Relaxed crystal structures

Ba2As2O7 (C2/c), relaxed in HSE06:
{"group": "C2/c", "cell": {"a": 13.019, "b": 7.483, "c": 7.4, "beta": 90.34}, "sites": [["Ba", "8f", 0.1488, 0.6466, 0.1451], ["As", "8f", 0.1014, 0.1747, 0.1341], ["O", "4e", 0, 0.0688, 0.25], ["O", "8f", 0.054, 0.305, 0.9696], ["O", "8f", 0.16, 0.3078, 0.2847], ["O", "8f", 0.1778, 0.0107, 0.0691]]}

Ba3Lu(AsO4)3 (R3c), relaxed in HSE06:
{"group": "R3c", "cell": {"a": 15.662, "c": 10.028}, "sites": [["Ba", "18b", 0.8837, 0.2748, 0.6], ["Lu", "6a", 0, 0, 0.2311], ["As", "18b", 0.8548, 0.0407, 0.4719], ["O", "18b", 0.8663, 0.9734, 0.3492], ["O", "18b", 0.8866, 0.0108, 0.619], ["O", "18b", 0.7373, 1.0121, 0.4965], ["O", "18b", 0.9241, 0.1615, 0.443]]}

BaGeSiO5 (P21/c), relaxed in HSE06:
{"group": "P2_1/n", "cell": {"a": 7.861, "b": 13.773, "c": 4.72, "beta": 90.15}, "sites": [["Ba", "4e", 0.7544, 0.0433, 0.2954], ["Si", "4e", 0.0504, 0.1804, 0.8606], ["Ge", "4e", 0.4564, 0.1837, 0.8574], ["O", "4e", 0.2462, 0.1565, 0.9595], ["O", "4e", 0.9678, 0.0869, 0.7254], ["O", "4e", 0.5462, 0.0807, 0.7326], ["O", "4e", 0.9453, 0.2106, 0.1486], ["O", "4e", 0.561, 0.2202, 0.1699]]}

Ba2As2O7 (P-1), relaxed in HSE06:
{"group": "P-1", "cell": {"a": 7.464, "b": 7.5, "c": 13.473, "alpha": 84.06, "beta": 88.23, "gamma": 88.93}, "sites": [["Ba", "2i", 0.0859, 0.33, 0.1541], ["Ba", "2i", 0.2412, 0.7125, 0.3542], ["Ba", "2i", 0.3273, 0.279, 0.862], ["Ba", "2i", 0.3572, 0.8735, 0.6369], ["As", "2i", 0.1613, 0.804, 0.0901], ["As", "2i", 0.1766, 0.1938, 0.4103], ["As", "2i", 0.2298, 0.3918, 0.6062], ["As", "2i", 0.4174, 0.7906, 0.8953], ["O", "2i", 0.0025, 0.6791, 0.0473], ["O", "2i", 0.0028, 0.8623, 0.6476], ["O", "2i", 0.0796, 0.9722, 0.1481], ["O", "2i", 0.0816, 0.4109, 0.6999], ["O", "2i", 0.1006, 0.2808, 0.5222], ["O", "2i", 0.2864, 0.6488, 0.844], ["O", "2i", 0.2902, 0.8991, 0.9856], ["O", "2i", 0.2973, 0.3482, 0.3414], ["O", "2i", 0.2964, 0.5827, 0.545], ["O", "2i", 0.3011, 0.669, 0.1596], ["O", "2i", 0.3079, 0.016, 0.4457], ["O", "2i", 0.395, 0.252, 0.6462], ["O", "2i", 0.4026, 0.3021, 0.0506], ["O", "2i", 0.4617, 0.965, 0.8117]]}

Ba2As2O7 (Pnma), relaxed in HSE06:
{"group": "Pnma", "cell": {"a": 9.592, "b": 5.811, "c": 14.27}, "sites": [["Ba", "4c", 0.1751, 0.25, 0.7387], ["Ba", "4c", 0.1276, 0.25, 0.4143], ["As", "4c", 0.5308, 0.25, 0.3154], ["As", "4c", 0.7732, 0.25, 0.4639], ["O", "4c", 0.598, 0.25, 0.4301], ["O", "4c", 0.3592, 0.25, 0.3282], ["O", "4c", 0.772, 0.25, 0.5804], ["O", "8d", 0.583, 0.0134, 0.2591], ["O", "8d", 0.8537, 0.0149, 0.4231]]}
